Relaxed point defects in Be2Ge2As3P (C2)

Each is one defect in a periodic cell, named by the atoms that it adds and removes. Nearby atoms may have rearranged, and its site needn't be the most stable one. Unless it was free, the lattice is the bulk crystal's, which may come from another functional.

C in place of one P atom (As18Be12CGe12P5, charge +1), loosely relaxed in r2SCAN:
48
Lattice="-3.6185 8.026 -4.7777 3.6185 8.026 4.7777 4.7479 0 -9.5715" pbc="T T T"
As 2.376 6.576 -10.636
As 2.277 12.011 -10.535
Be 0.688 7.712 -9.846
As 4.723 14.88 -9.528
As 4.211 3.515 -9.171
Be 3.017 10.7 -8.899
Be 2.861 5.318 -8.836
As 1.259 9.329 -8.489
C 3.5 1.9 -7.94
Ge 5.274 7.903 -7.816
Ge 5.332 13.295 -7.78
Ge 5.383 2.34 -7.443
P 3.534 6.493 -7.168
P 3.57 11.872 -7.178
Ge 1.986 2.624 -6.813
Ge 1.789 7.934 -6.559
Ge 1.814 13.326 -6.633
As 5.797 9.262 -5.929
As -0.088 11.962 -5.86
As -0.111 6.647 -5.811
Be 4.121 10.708 -5.461
Be 4.201 5.409 -5.399
Be -1.839 8.018 -5.427
As 2.42 4.103 -4.862
As 2.349 9.472 -4.765
As 2.333 14.813 -4.778
Be 0.629 5.313 -4.16
Be 6.689 8.385 -4.06
Be 0.572 10.715 -4.091
As 4.703 12.056 -3.766
As -1.117 3.972 -3.697
As 4.973 6.779 -3.727
As -1.124 9.277 -3.701
Ge 2.934 2.596 -3.026
Ge 3.02 7.972 -2.977
Ge 2.873 13.318 -2.931
P 1.192 1.151 -2.393
P 1.244 6.49 -2.43
P 1.144 11.881 -2.348
Ge -0.645 2.495 -1.829
Ge -0.502 7.92 -1.813
Ge -0.602 13.321 -1.766
As 3.658 9.377 -1.119
Be 2.057 5.517 -0.757
Be 1.867 10.712 -0.659
As 0.058 9.459 -0.029
Be 4.212 8.07 0.616
As 2.463 6.642 1.065

C in place of one P atom (As18Be12CGe12P5, atomic moments summing to 0.6 μB), loosely relaxed in r2SCAN:
48
Lattice="-3.6185 8.026 -4.7777 3.6185 8.026 4.7777 4.7479 0 -9.5715" pbc="T T T"
Ge 1.491 9.741 -11.711
As 2.464 6.54 -10.605
As 2.212 11.901 -10.596
Be 0.855 7.989 -10.098
As 4.692 14.866 -9.557
As 4.26 3.44 -9.08
Be 3.024 10.741 -8.884
Be 2.914 5.296 -8.809
As 1.308 9.33 -8.411
C 3.444 1.924 -8.029
Ge 5.286 7.916 -7.845
Ge 5.35 13.325 -7.775
P 3.584 11.906 -7.172
P 3.552 6.5 -7.148
Ge 1.957 2.625 -6.856
Ge 1.841 13.377 -6.622
Ge 1.798 7.933 -6.515
As 5.774 9.287 -5.964
As -0.065 11.985 -5.851
As -0.12 6.657 -5.805
Be 4.098 10.725 -5.455
Be 4.228 5.372 -5.401
Be -1.86 8.039 -5.412
As 2.422 4.082 -4.878
As 2.461 14.945 -4.854
As 2.316 9.485 -4.731
Be 0.631 5.3 -4.178
Be 6.644 8.394 -4.112
Be 0.498 10.706 -4.062
As 4.711 12.089 -3.789
As -1.119 3.974 -3.71
As 4.97 6.774 -3.75
As -1.288 9.313 -3.634
Ge 2.958 2.599 -3.013
Ge 3.03 7.971 -2.981
Ge 2.889 13.407 -2.992
P 1.273 6.475 -2.456
P 1.189 1.169 -2.393
P 1.162 11.924 -2.388
Ge -0.47 7.904 -1.863
Ge -0.645 2.542 -1.8
Ge -0.658 13.257 -1.781
As 3.651 9.384 -1.124
Be 2.077 5.533 -0.762
Be 1.864 10.732 -0.689
As 0.056 9.462 -0.063
Be 4.26 8.087 0.601
As 2.489 6.649 1.066

C in place of one P atom (As48Be32CGe32P15, charge -1), relaxed in r2SCAN:
128
Lattice="4.7479 10.7013 -9.5715 -4.7479 10.7013 9.5715 14.3588 0 -4.8018" pbc="T T T"
Be 17.412 10.897 -13.403
Ge 16.383 13.122 -11.479
As 14.338 12.008 -10.667
As 16.745 9.5 -9.632
As 10.733 12.146 -9.582
As 16.729 14.76 -9.648
Be 14.944 5.353 -8.918
Be 8.952 8.022 -8.912
Be 14.953 10.698 -8.935
Be 8.916 13.368 -8.905
Be 14.965 16.034 -8.939
As 13.222 9.328 -8.537
As 7.147 12.016 -8.498
As 13.227 14.672 -8.536
Ge 11.323 10.623 -7.771
Ge 11.323 15.972 -7.773
Ge 5.105 13.122 -7.683
P 9.559 9.194 -7.184
C 3.568 11.942 -7.183
P 9.553 14.542 -7.186
Ge 13.778 7.948 -6.62
Ge 7.77 10.616 -6.622
Ge 13.789 13.295 -6.618
Ge 7.761 15.953 -6.603
Ge 13.776 18.671 -6.597
As 5.831 9.382 -5.853
As 11.883 12.001 -5.851
As 5.853 14.626 -5.869
As 11.881 17.353 -5.85
As 11.885 6.645 -5.843
Be 4.053 10.904 -5.746
Be 10.144 8.025 -5.446
Be 10.136 13.375 -5.444
As 8.362 6.79 -4.792
As 14.354 9.469 -4.809
As 8.348 12.139 -4.807
As 14.351 14.821 -4.806
As 8.359 17.497 -4.801
As 14.323 20.199 -4.77
Be 6.585 2.671 -4.127
Be 12.578 5.328 -4.139
Be 6.562 8.052 -4.146
Be 12.572 10.699 -4.136
Be 6.56 13.375 -4.132
Be 12.571 16.055 -4.132
Be 6.577 18.725 -4.124
As 4.825 11.991 -3.803
As 10.887 3.924 -3.723
As 4.855 6.653 -3.744
As 10.845 9.322 -3.747
As 10.841 14.675 -3.748
As 4.851 17.345 -3.747
As 10.9 20.084 -3.738
Ge 8.983 5.247 -2.989
Ge 2.96 7.972 -3.001
Ge 8.947 10.627 -2.993
Ge 2.969 13.311 -2.992
Ge 8.941 15.975 -2.99
Ge 2.963 18.65 -2.972
Ge 8.962 21.315 -2.975
P 7.201 3.838 -2.397
P 1.201 6.525 -2.389
P 7.185 9.197 -2.402
P 1.207 11.871 -2.399
P 7.183 14.54 -2.402
P 1.193 17.226 -2.392
P 7.187 19.893 -2.395
Ge 5.406 10.638 -1.858
Ge 5.42 5.271 -1.826
Ge 11.416 7.949 -1.829
Ge 11.406 13.301 -1.83
Ge 5.41 15.975 -1.826
Ge 11.397 18.663 -1.837
Ge 5.412 21.324 -1.821
As 3.514 3.973 -1.059
As 9.517 6.644 -1.072
As 3.523 9.325 -1.066
As 9.507 11.998 -1.069
As 3.516 14.673 -1.056
As 9.509 17.345 -1.069
As 3.511 20.028 -1.051
Be 7.807 2.664 -0.666
Be 7.774 8.025 -0.662
Be 1.781 10.703 -0.656
Be 7.766 13.379 -0.659
Be 1.779 16.056 -0.653
Be 7.77 18.725 -0.656
Be 1.76 5.333 -0.633
As 5.986 6.794 -0.014
As 11.978 9.47 -0.014
As 5.985 12.139 -0.014
As 11.979 14.821 -0.018
As 5.985 17.491 -0.01
As -0.006 4.058 0.054
Be 4.203 8.023 0.659
Be 10.195 10.704 0.655
Be 4.21 13.376 0.659
As 2.475 6.642 1.049
As 8.467 9.326 1.042
As 2.482 11.997 1.046
As 8.472 14.673 1.038
As 2.476 17.347 1.048
Ge 0.579 7.947 1.807
Ge 6.586 10.638 1.83
Ge 0.587 13.301 1.807
Ge 6.58 15.975 1.806
Ge 0.59 18.666 1.812
P -1.176 6.509 2.396
P 4.82 9.197 2.389
P -1.177 11.87 2.396
P 4.821 14.538 2.393
P -1.178 17.229 2.396
Ge 3.044 10.627 2.967
Ge 9.022 13.31 2.97
Ge 3.05 15.975 2.965
As 1.145 9.322 3.726
As 1.148 14.675 3.728
As 7.16 11.988 3.777
Be -0.6 5.33 4.14
Be 5.416 8.055 4.143
Be -0.596 10.701 4.137
Be 5.414 13.375 4.134
Be -0.594 16.056 4.131
As 3.62 12.139 4.78
As 0.104 12 5.832
Ge -1.798 13.295 6.597
P -3.562 11.869 7.191
Be -2.982 10.7 8.939
